Relaxed crystal structures

RbF (Cmcm), relaxed in r2SCAN:
{"group": "Cmcm", "cell": {"a": 3.564, "b": 10.634, "c": 4.386}, "sites": [["Rb", "4c", 0, 0.3791, 0.25], ["F", "4c", 0, 0.1185, 0.25]]}

RbF (Cmcm), relaxed in r2SCAN:
{"group": "Cmcm", "cell": {"a": 3.443, "b": 20.207, "c": 4.582}, "sites": [["Rb", "4c", 0, 0.0607, 0.25], ["Rb", "4c", 0, 0.8174, 0.25], ["F", "4c", 0, 0.4388, 0.25], ["F", "4c", 0, 0.6811, 0.25]]}
